Relaxed surfaces of MnMoO4 (P2/c)

Miller indices refer to the conventional cell with roughly a = 4.7 Å, b = 5.7 Å, c = 5.0 Å, beta = 90.6°. A slab's termination, or an adsorbate's site, needn't be the most stable one. Unless it was free, the lattice is the bulk crystal's, which may come from another functional.

A (010) slab (8 Mn, 8 Mo and 32 O atoms), relaxed in r2SCAN:
48
Lattice="4.9428 0 0 0.0907 9.4758 0 0 0 24.6275" pbc="T T F"
O 4.608 1.242 7.273
O 2.852 3.496 7.273
O 4.653 5.98 7.273
O 2.897 8.234 7.273
Mn 1.236 0 7.788
Mn 1.281 4.738 7.788
Mo 3.73 2.369 8.316
Mo 3.775 7.107 8.316
O 2.252 1.321 8.856
O 0.264 3.417 8.856
O 2.298 6.059 8.856
O 0.31 8.155 8.856
O 4.702 1.338 10.04
O 2.757 3.4 10.04
O 4.747 6.076 10.04
O 2.803 8.138 10.04
Mo 1.258 2.369 10.532
Mo 1.304 7.107 10.532
Mn 3.707 0 11.244
Mn 3.752 4.738 11.244
O 2.003 1.164 11.623
O 0.514 3.574 11.623
O 2.048 5.902 11.623
O 0.559 8.312 11.623
O 4.474 1.164 13.005
O 2.985 3.574 13.005
O 4.52 5.902 13.005
O 3.031 8.312 13.005
Mn 1.236 0 13.383
Mn 1.281 4.738 13.383
Mo 3.73 2.369 14.095
Mo 3.775 7.107 14.095
O 2.231 1.338 14.588
O 0.286 3.4 14.588
O 2.276 6.076 14.588
O 0.331 8.138 14.588
O 4.724 1.321 15.772
O 2.736 3.417 15.772
O 4.769 6.059 15.772
O 2.781 8.155 15.772
Mo 1.258 2.369 16.312
Mo 1.304 7.107 16.312
Mn 3.707 0 16.84
Mn 3.752 4.738 16.84
O 2.136 1.242 17.355
O 0.38 3.496 17.354
O 2.182 5.98 17.354
O 0.426 8.234 17.355

A (010) slab with Mn4O2 beyond the crystal's formula (20 Mn, 16 Mo and 66 O atoms), relaxed in r2SCAN:
102
Lattice="9.4762 0 0 -0.0946 9.8851 0 0 0 28.1215" pbc="T T F"
Mn 4.214 0.704 7.757
O 4.862 8.86 7.817
Mn 5.002 7.002 8.005
O 3.093 1.969 8.687
O 3.231 6.765 8.781
O 0.965 0.135 8.92
O 5.894 5.46 8.855
O 8.333 2.156 8.963
O 1.053 5.219 9.009
O 8.139 7.02 8.991
O 5.639 1.217 9.14
Mn 9.436 3.71 9.587
Mn 9.254 8.508 9.664
Mn 4.382 3.058 9.825
Mn 5.032 9.263 9.944
Mo 1.996 1.003 10.027
Mo 2.224 6.052 10.032
Mo 7.026 6.168 10.073
Mo 7.233 1.508 10.165
O 3.348 4.637 10.539
O 3.163 9.521 10.548
O 1.278 2.693 10.631
O 8.093 4.749 10.616
O 1.222 7.543 10.59
O 5.916 7.612 10.552
O 7.893 9.611 10.555
O 6.131 2.996 10.747
O 1.239 0.204 11.743
O 3.473 2.226 11.665
O 8.078 7.219 11.732
O 5.95 0.248 11.753
O 8.092 2.214 11.836
O 1.272 5.132 11.785
O 3.325 7.098 11.764
O 6.047 5.307 11.884
Mo 2.33 3.646 12.236
Mo 2.333 8.586 12.231
Mo 7.031 8.684 12.251
Mo 6.997 3.79 12.364
Mn 9.462 1.23 13.038
Mn -0.037 6.183 12.96
Mn 4.695 1.265 13.05
Mn 4.63 6.188 13.056
O 3.515 4.432 13.331
O 1.071 7.903 13.329
O 5.815 7.915 13.33
O 3.464 9.416 13.337
O 1.179 2.883 13.391
O 8.347 4.457 13.362
O 8.198 9.439 13.374
O 5.862 2.975 13.479
O 8.26 6.914 14.648
O 3.467 7.005 14.736
O 5.924 0.45 14.752
O 1.182 0.473 14.79
O 3.575 1.986 14.797
O 8.307 1.974 14.796
O 5.775 5.431 14.765
O 1.131 5.456 14.795
Mn 0.015 3.7 15.07
Mn -0.05 8.624 15.076
Mn 4.66 8.659 15.088
Mn 4.683 3.705 15.167
Mo 7.124 6.099 15.763
Mo 7.091 1.204 15.876
Mo 2.312 1.303 15.895
Mo 2.316 6.242 15.89
O 8.075 4.581 16.242
O 3.374 4.757 16.342
O 6.03 7.674 16.29
O 6.043 2.669 16.395
O 1.32 2.791 16.362
O 8.172 9.641 16.374
O 3.407 9.685 16.383
O 1.173 7.663 16.462
O 7.991 6.893 17.38
O 3.423 2.346 17.537
O 6.029 5.139 17.511
O 3.367 7.195 17.495
O 6.229 0.277 17.571
O 1.483 0.368 17.579
O 8.206 2.276 17.575
O 1.297 5.252 17.587
Mo 6.889 8.38 17.961
Mo 7.096 3.72 18.054
Mo 2.42 3.837 18.095
Mo 2.651 8.886 18.099
Mn 9.09 0.625 18.182
Mn 0.264 6.832 18.301
Mn 4.868 1.381 18.462
Mn 4.685 6.178 18.539
O 8.484 8.671 18.987
O 5.983 2.869 19.135
O 3.592 4.67 19.117
O 5.788 7.731 19.163
O 3.682 9.754 19.207
O 1.414 3.123 19.345
O 8.227 4.428 19.272
O 1.554 7.92 19.439
Mn 9.119 2.886 20.122
O 9.261 1.028 20.31
Mn 0.432 9.184 20.37

A (010) slab (16 Mn, 16 Mo and 64 O atoms), relaxed in r2SCAN:
96
Lattice="4.9428 0 0 0.1814 18.9516 0 0 0 24.8222" pbc="T T F"
O 1.879 2.643 6.483
O 0.683 6.833 6.483
O 0.265 11.019 7.079
O 2.478 17.408 7.079
O 4.513 1.155 7.197
O 2.992 8.321 7.197
O 2.678 12.878 7.156
O 5.008 15.549 7.156
Mo 0.925 2.129 7.779
Mo 1.637 7.347 7.779
Mo 1.46 11.922 7.999
Mo 1.283 16.506 7.999
Mn 4.036 9.676 8.282
Mn 3.843 14.214 8.347
Mn 3.651 18.751 8.282
O 0.385 3.633 8.684
Mn 3.752 4.738 8.725
O 2.177 5.843 8.684
O 1.949 1.053 8.825
O 0.613 8.423 8.825
O 2.318 10.641 8.918
O 0.426 17.787 8.918
O 0.529 13.124 8.956
O 2.215 15.303 8.956
O 4.435 1.208 10.229
O 2.907 3.551 10.228
O 4.598 5.925 10.228
O 3.069 8.268 10.229
O 4.685 10.683 10.203
O 3.062 13.001 10.223
O 4.625 15.427 10.223
O 3.001 17.745 10.203
Mn 1.156 0.005 10.581
Mn 1.281 4.738 10.629
Mn 1.406 9.471 10.581
Mn 1.372 14.214 10.663
Mo 3.683 2.349 11.348
Mo 3.822 7.127 11.348
Mo 3.857 11.83 11.317
Mo 3.829 16.597 11.317
O 2.148 1.34 11.816
O 0.234 3.41 11.799
O 2.328 6.065 11.799
O 0.414 8.135 11.816
O 2.382 10.777 11.821
O 0.394 12.874 11.846
O 2.35 15.554 11.846
O 0.361 17.65 11.821
O 4.619 1.34 13.006
O 2.705 3.41 13.023
O 4.8 6.065 13.023
O 2.886 8.135 13.006
O 4.853 10.777 13.001
O 2.865 12.874 12.977
O 4.821 15.554 12.977
O 2.833 17.65 13.001
Mo 1.211 2.349 13.474
Mo 1.351 7.127 13.474
Mo 1.385 11.83 13.506
Mo 1.358 16.597 13.506
Mn 3.628 0.005 14.241
Mn 3.752 4.738 14.193
Mn 3.877 9.471 14.241
Mn 3.843 14.214 14.159
O 1.964 1.208 14.593
O 0.436 3.551 14.594
O 2.126 5.925 14.594
O 0.598 8.268 14.593
O 2.214 10.683 14.619
O 0.59 13.001 14.599
O 2.153 15.427 14.599
O 0.53 17.745 14.619
O 4.789 10.641 15.905
O 3 13.124 15.866
O 4.686 15.303 15.866
O 2.897 17.787 15.905
O 4.421 1.053 15.997
O 3.084 8.423 15.997
O 2.856 3.633 16.138
Mn 1.281 4.738 16.098
O 4.649 5.843 16.138
Mn 1.564 9.676 16.541
Mn 1.372 14.214 16.475
Mn 1.179 18.751 16.541
Mo 3.932 11.922 16.823
Mo 3.755 16.506 16.823
Mo 3.396 2.129 17.043
Mo 4.109 7.347 17.043
O 2.042 1.155 17.625
O 0.52 8.321 17.625
O 2.737 11.019 17.743
O 0.206 12.878 17.667
O 2.537 15.549 17.667
O 4.95 17.408 17.743
O 4.351 2.643 18.34
O 3.154 6.833 18.34
